Computed properties of Ru2PtGa3 (Cmmm)

The starting structure is a guess, made by putting other elements into another crystal's structure, and relaxing or resizing it with learned potentials.

Method
Structure relaxed by r2SCAN in the program VASP. Relaxed separately: PBEsol (VASP) and the machine-learned potential MACE-MPA-0.

Computing times, on virtual CPUs of a shared Intel Xeon server
Method | k-points | One run
r2SCAN (VASP) | 9×9×12 | not given
r2SCAN (GPAW) | 9×9×12 | 3.4 min on 8 CPUs
PBEsol (VASP) | 9×9×12 | not given
MACE-MPA-0 | n/a | under 1 s on 1 CPU
One run is the wall time to compute the 6-atom cell from scratch, at fixed geometry with those k-points, plus any analysis of its bands, orbitals and charges, which differs between methods.

The density of states is a broadened average over interpolated bands, and can be 20% or more from the value at the Fermi level itself.

Structure
{"space_group": "Cmmm (No. 65)", "abc_angstrom": [4.194, 12.741, 3.104], "angles": [90, 90, 90], "sites": [["Ga", "2c", 0, 0.5, 0.5], ["Ga", "4j", 0, 0.1739, 0.5], ["Ru", "4i", 0, 0.3391, 0], ["Pt", "2a", 0, 0, 0]]}

Properties
Property | r2SCAN | PBEsol | MACE-MPA-0
Formation energy (eV/atom) | −0.502 | −0.471 | −0.458
Volume per atom (Å³) | 13.82 | 13.68 | 14.18
Bulk modulus (GPa) | n/a | n/a | 207
Density of states at E_F (states/eV per atom) | 0.21 | 0.24 | n/a
Highest phonon at Γ (cm⁻¹) | n/a | 246 | 213

It has no band gap in r2SCAN, and the states at the Fermi level are mainly Ru d.

Stability
At 0 K, PBEsol finds no imaginary vibration at the zone centre.